Relaxed structures: Pm-3m CsHgF3(100) on P63/mmc GaSe(0001)

3 cells of CsHgF3(100) on 5 of GaSe(0001), with [011] along [1-100]; the film is strained by +0.6% and −3.2% in the plane and +1.4% along its normal. The learned potential PET-MAD placed the film on the substrate, for up to three pairs of terminations. DFT then relaxed up to 6 Å on each side of the interface, with the rest of the substrate held and the rest of the film rigid, and the same atoms of each slab alone.

The interface (15 Cs, 45 F, 30 Ga, 15 Hg and 30 Se atoms), relaxed in r2SCAN+rVV10:
135
Lattice="0 6.5082 0 -9.3937 -3.2541 0 0 0 57.6" pbc="T T F"
Se -5.637 -1.081 6.609
Se -7.516 2.173 6.609
Se -3.759 2.173 6.609
Se -0.001 2.173 6.609
Se -1.88 5.427 6.609
Ga -7.517 -2.167 7.772
Ga -5.638 1.087 7.772
Ga -1.881 1.087 7.772
Ga -3.76 4.341 7.772
Ga -0.002 4.341 7.772
Ga -7.514 -2.17 10.213
Ga -9.393 1.084 10.213
Ga -5.635 1.084 10.213
Ga -1.878 1.085 10.213
Ga -3.756 4.339 10.213
Se -5.636 -1.085 11.374
Se -7.515 2.169 11.374
Se -3.758 2.169 11.374
Se 0 2.169 11.374
Se -1.879 5.423 11.374
Se -7.515 -2.169 14.634
Se -5.636 1.085 14.634
Se -1.879 1.085 14.634
Se -3.758 4.339 14.634
Se 0 4.339 14.634
Ga -5.636 -1.085 15.793
Ga -7.515 2.169 15.793
Ga -3.758 2.169 15.793
Ga 0 2.169 15.793
Ga -1.879 5.423 15.793
Ga -5.636 -1.085 18.227
Ga -7.515 2.169 18.227
Ga -3.758 2.169 18.227
Ga 0 2.169 18.227
Ga -1.879 5.423 18.227
Se -7.515 -2.169 19.386
Se -5.636 1.085 19.386
Se -1.879 1.085 19.386
Se -3.758 4.339 19.386
Se 0 4.339 19.386
Se -5.636 -1.085 22.646
Se -7.515 2.169 22.646
Se -3.758 2.169 22.646
Se 0 2.169 22.646
Se -1.879 5.423 22.646
Ga -7.52 -2.173 23.815
Ga -9.388 1.081 23.814
Ga -5.641 1.086 23.805
Ga -1.875 1.086 23.804
Ga -3.758 4.343 23.8
Ga -5.694 1.084 26.24
Ga -1.82 1.087 26.239
Ga -3.76 4.355 26.243
Ga -7.545 -2.195 26.251
Ga -9.356 1.062 26.25
Se -3.757 2.159 27.333
Se -9.389 -1.083 27.442
Se -5.656 -1.085 27.382
Se -7.515 2.17 27.448
Se -1.856 5.424 27.375
F -8.506 -2.746 30.131
Hg -6.943 -1.098 30.148
F -8.496 0.513 30.132
Hg -0.674 5.41 30.147
F -5.401 0.552 30.232
F -2.216 0.556 30.233
Hg -3.81 2.163 30.162
F -5.415 3.774 30.187
F -2.21 3.779 30.198
F -6.958 -1.111 32.439
Cs -3.808 -1.091 32.444
Cs -6.944 2.157 32.446
F -3.81 2.184 32.435
Cs -0.676 2.156 32.447
F -0.659 5.398 32.439
F -8.506 -2.724 34.744
Hg -6.94 -1.097 34.744
F -8.506 0.53 34.744
F -5.375 0.53 34.744
F -2.243 0.53 34.744
Hg -3.809 2.157 34.744
F -5.375 3.784 34.744
F -2.243 3.784 34.744
Hg -0.678 5.411 34.744
F -6.94 -1.097 37.062
Cs -3.809 -1.097 37.062
Cs -6.94 2.157 37.062
F -3.809 2.157 37.062
Cs -0.678 2.157 37.062
F -0.678 5.411 37.062
F -8.506 -2.724 39.379
Hg -6.94 -1.097 39.379
F -8.506 0.53 39.379
F -5.375 0.53 39.379
F -2.243 0.53 39.379
Hg -3.809 2.157 39.379
F -5.375 3.784 39.379
F -2.243 3.784 39.379
Hg -0.678 5.411 39.379
F -6.94 -1.097 41.697
Cs -3.809 -1.097 41.697
Cs -6.94 2.157 41.697
F -3.809 2.157 41.697
Cs -0.678 2.157 41.697
F -0.678 5.411 41.697
F -8.506 -2.724 44.014
Hg -6.94 -1.097 44.014
F -8.506 0.53 44.014
F -5.375 0.53 44.014
F -2.243 0.53 44.014
Hg -3.809 2.157 44.014
F -5.375 3.784 44.014
F -2.243 3.784 44.014
Hg -0.678 5.411 44.014
F -6.94 -1.098 46.33
Cs -3.809 -1.099 46.292
Cs -6.94 2.155 46.292
F -3.808 2.156 46.33
Cs -0.678 2.155 46.292
F -0.677 5.41 46.33
F -8.502 -2.724 48.605
Hg -6.939 -1.095 48.65
F -8.508 0.526 48.603
F -5.37 0.53 48.605
F -2.246 0.526 48.603
Hg -3.807 2.159 48.65
F -5.377 3.78 48.603
F -2.239 3.784 48.605
Hg -0.676 5.413 48.65
Cs -3.806 -1.097 50.744
Cs -6.938 2.157 50.744
Cs -0.675 2.157 50.744
F -6.942 -1.093 50.923
F -3.811 2.161 50.923
F -0.68 5.415 50.923

The strained slab of Pm-3m CsHgF3(100) alone (15 Cs, 45 F and 15 Hg atoms), relaxed in r2SCAN+rVV10:
75
Lattice="0 6.5082 0 -9.3937 -3.2541 0 0 0 34.56" pbc="T T F"
F -5.364 0.453 6.847
F -8.465 -2.413 6.919
Hg -6.893 -1.036 6.913
F -2.236 0.337 6.866
F -8.531 0.831 6.889
Hg -3.822 2.095 6.942
Hg -0.696 5.442 6.894
F -2.246 3.566 6.981
F -5.372 3.695 7.035
F -6.924 -0.994 9.24
F -3.812 1.995 9.239
Cs -6.954 2.204 9.247
Cs -0.664 2.175 9.244
F -0.683 5.45 9.241
Cs -3.799 -1.162 9.252
F -8.505 -2.725 11.546
Hg -6.94 -1.098 11.546
F -8.505 0.529 11.546
F -5.374 0.529 11.546
F -2.243 0.529 11.546
Hg -3.809 2.156 11.546
F -5.374 3.783 11.546
F -2.243 3.783 11.546
Hg -0.677 5.41 11.546
F -6.94 -1.098 13.864
Cs -3.809 -1.098 13.864
Cs -6.94 2.156 13.864
F -3.809 2.156 13.864
Cs -0.677 2.156 13.864
F -0.677 5.41 13.864
F -8.505 -2.725 16.181
Hg -6.94 -1.098 16.181
F -8.505 0.529 16.181
F -5.374 0.529 16.181
F -2.243 0.529 16.181
Hg -3.809 2.156 16.181
F -5.374 3.783 16.181
F -2.243 3.783 16.181
Hg -0.677 5.41 16.181
F -6.94 -1.098 18.499
Cs -3.809 -1.098 18.499
Cs -6.94 2.156 18.499
F -3.809 2.156 18.499
Cs -0.677 2.156 18.499
F -0.677 5.41 18.499
F -8.505 -2.725 20.817
Hg -6.94 -1.098 20.817
F -8.505 0.529 20.817
F -5.374 0.529 20.817
F -2.243 0.529 20.817
Hg -3.809 2.156 20.817
F -5.374 3.783 20.817
F -2.243 3.783 20.817
Hg -0.677 5.41 20.817
F -6.939 -1.1 23.133
Cs -3.809 -1.101 23.094
Cs -6.94 2.153 23.094
F -3.808 2.155 23.133
Cs -0.677 2.154 23.094
F -0.677 5.409 23.133
F -8.501 -2.726 25.407
F -8.508 0.525 25.406
F -5.37 0.529 25.407
F -2.245 0.525 25.406
F -5.377 3.779 25.406
F -2.239 3.783 25.407
Hg -6.938 -1.096 25.452
Hg -3.807 2.158 25.452
Hg -0.676 5.412 25.452
Cs -3.806 -1.098 27.546
Cs -6.937 2.156 27.546
Cs -0.674 2.156 27.546
F -6.942 -1.094 27.726
F -3.811 2.16 27.726
F -0.679 5.414 27.726

The interface (15 Cs, 45 F, 30 Ga, 15 Hg and 30 Se atoms), relaxed in r2SCAN+rVV10:
135
Lattice="0 6.5082 0 -9.3937 -3.2541 0 0 0 60.48" pbc="T T F"
Se -5.637 -1.081 7.882
Se -7.516 2.173 7.882
Se -3.759 2.173 7.882
Se -0.001 2.173 7.882
Se -1.88 5.427 7.882
Ga -7.517 -2.167 9.045
Ga -5.638 1.087 9.045
Ga -1.881 1.087 9.045
Ga -3.76 4.341 9.045
Ga -0.002 4.341 9.045
Ga -7.514 -2.17 11.486
Ga -9.393 1.084 11.486
Ga -5.635 1.084 11.486
Ga -1.878 1.085 11.486
Ga -3.756 4.339 11.486
Se -5.636 -1.085 12.648
Se -7.515 2.169 12.648
Se -3.758 2.169 12.648
Se 0 2.169 12.648
Se -1.879 5.423 12.648
Se -7.515 -2.169 15.907
Se -5.636 1.085 15.907
Se -1.879 1.085 15.907
Se -3.758 4.339 15.907
Se 0 4.339 15.907
Ga -5.636 -1.085 17.067
Ga -7.515 2.169 17.067
Ga -3.758 2.169 17.067
Ga 0 2.169 17.067
Ga -1.879 5.423 17.067
Ga -5.636 -1.085 19.5
Ga -7.515 2.169 19.5
Ga -3.758 2.169 19.5
Ga 0 2.169 19.5
Ga -1.879 5.423 19.5
Se -7.515 -2.169 20.659
Se -5.636 1.085 20.659
Se -1.879 1.085 20.659
Se -3.758 4.339 20.659
Se 0 4.339 20.659
Se -5.636 -1.085 23.919
Se -7.515 2.169 23.919
Se -3.758 2.169 23.919
Se 0 2.169 23.919
Se -1.879 5.423 23.919
Ga -7.517 -2.17 25.079
Ga -5.635 1.084 25.08
Ga -1.879 1.087 25.073
Ga -3.758 4.338 25.076
Ga 0 4.338 25.076
Ga -7.518 -2.164 27.514
Ga -9.39 1.078 27.51
Ga -5.633 1.091 27.514
Ga -1.879 1.079 27.504
Ga -3.761 4.332 27.511
Se -5.64 -1.079 28.665
Se -7.51 2.174 28.666
Se -3.754 2.166 28.676
Se -0.004 2.166 28.674
Se -1.878 5.417 28.661
F -8.189 -2.67 31.785
F -5.057 0.605 31.784
F -1.925 3.774 31.785
Cs -8.192 0.551 32.025
Cs -1.922 0.607 32.02
Cs -5.055 3.792 32.024
Hg -8.187 -2.687 34.047
Hg -5.056 0.567 34.045
Hg -1.925 3.824 34.047
F -6.612 -1.069 34.125
F -3.487 -1.054 34.109
F -6.629 2.186 34.137
F -0.357 2.198 34.148
F -0.362 5.452 34.115
F -3.492 2.198 34.154
F -8.188 -2.69 36.355
Cs -8.187 0.569 36.404
F -5.056 0.558 36.354
Cs -1.928 0.57 36.403
Cs -5.054 3.822 36.399
F -1.926 3.832 36.355
Hg -8.188 -2.686 38.657
F -6.622 -1.059 38.657
F -3.491 -1.059 38.657
Hg -5.057 0.568 38.657
F -6.622 2.195 38.657
F -3.491 2.195 38.657
F -0.36 2.195 38.657
Hg -1.926 3.822 38.657
F -0.36 5.449 38.657
F -8.188 -2.686 40.974
Cs -8.188 0.568 40.974
F -5.057 0.568 40.974
Cs -1.926 0.568 40.974
Cs -5.057 3.822 40.974
F -1.926 3.822 40.974
Hg -8.188 -2.686 43.292
F -6.622 -1.059 43.292
F -3.491 -1.059 43.292
Hg -5.057 0.568 43.292
F -6.622 2.195 43.292
F -3.491 2.195 43.292
F -0.36 2.195 43.292
Hg -1.926 3.822 43.292
F -0.36 5.449 43.292
F -8.188 -2.686 45.609
Cs -8.188 0.568 45.609
F -5.057 0.568 45.609
Cs -1.926 0.568 45.609
Cs -5.057 3.822 45.609
F -1.926 3.822 45.609
Hg -8.188 -2.686 47.927
F -6.622 -1.059 47.927
F -3.491 -1.059 47.927
Hg -5.057 0.568 47.927
F -6.622 2.195 47.927
F -3.491 2.195 47.927
F -0.36 2.195 47.927
Hg -1.926 3.822 47.927
F -0.36 5.449 47.927
F -8.19 -2.69 50.225
F -5.059 0.565 50.225
F -1.927 3.819 50.225
Cs -8.189 0.565 50.274
Cs -1.926 0.565 50.274
Cs -5.057 3.82 50.274
F -3.489 -1.06 52.549
F -6.62 2.194 52.549
F -0.358 2.194 52.549
Hg -8.189 -2.687 52.565
F -6.621 -1.062 52.55
Hg -5.057 0.567 52.565
F -3.49 2.192 52.55
Hg -1.926 3.821 52.565
F -0.358 5.447 52.55

The strained slab of Pm-3m CsHgF3(100) alone (15 Cs, 45 F and 15 Hg atoms), relaxed in r2SCAN+rVV10:
75
Lattice="0 6.5082 0 -9.3937 -3.2541 0 0 0 34.56" pbc="T T F"
F -8.192 -2.683 6.87
F -5.061 0.572 6.87
F -1.93 3.826 6.87
Cs -8.187 0.566 7.044
Cs -1.924 0.566 7.044
Cs -5.055 3.82 7.044
Hg -8.187 -2.685 9.145
Hg -5.055 0.569 9.145
Hg -1.924 3.823 9.145
F -6.615 -1.062 9.191
F -3.494 -1.061 9.191
F -6.625 2.193 9.191
F -3.484 2.192 9.191
F -0.362 2.193 9.191
F -0.353 5.447 9.191
F -8.189 -2.69 11.466
Cs -8.188 0.568 11.502
F -5.058 0.564 11.466
Cs -1.925 0.568 11.502
Cs -5.056 3.822 11.502
F -1.927 3.818 11.467
Hg -8.189 -2.686 13.782
F -6.623 -1.059 13.782
F -3.492 -1.059 13.782
Hg -5.058 0.568 13.782
F -6.623 2.195 13.782
F -3.492 2.195 13.782
F -0.361 2.195 13.782
Hg -1.927 3.822 13.782
F -0.361 5.449 13.782
F -8.189 -2.686 16.099
Cs -8.189 0.568 16.099
F -5.058 0.568 16.099
Cs -1.927 0.568 16.099
Cs -5.058 3.822 16.099
F -1.927 3.822 16.099
Hg -8.189 -2.686 18.417
F -6.623 -1.059 18.417
F -3.492 -1.059 18.417
Hg -5.058 0.568 18.417
F -6.623 2.195 18.417
F -3.492 2.195 18.417
F -0.361 2.195 18.417
Hg -1.927 3.822 18.417
F -0.361 5.449 18.417
F -8.189 -2.686 20.734
Cs -8.189 0.568 20.734
F -5.058 0.568 20.734
Cs -1.927 0.568 20.734
Cs -5.058 3.822 20.734
F -1.927 3.822 20.734
Hg -8.189 -2.686 23.052
F -6.623 -1.059 23.052
F -3.492 -1.059 23.052
Hg -5.058 0.568 23.052
F -6.623 2.195 23.052
F -3.492 2.195 23.052
F -0.361 2.195 23.052
Hg -1.927 3.822 23.052
F -0.361 5.449 23.052
F -8.191 -2.69 25.35
F -5.06 0.564 25.35
F -1.928 3.818 25.35
Cs -8.19 0.565 25.399
Cs -1.927 0.565 25.399
Cs -5.058 3.819 25.399
Hg -8.19 -2.687 27.69
F -6.622 -1.062 27.675
F -3.49 -1.061 27.674
Hg -5.058 0.567 27.69
F -6.621 2.193 27.674
F -3.491 2.192 27.675
F -0.359 2.193 27.674
Hg -1.927 3.821 27.69
F -0.359 5.446 27.675
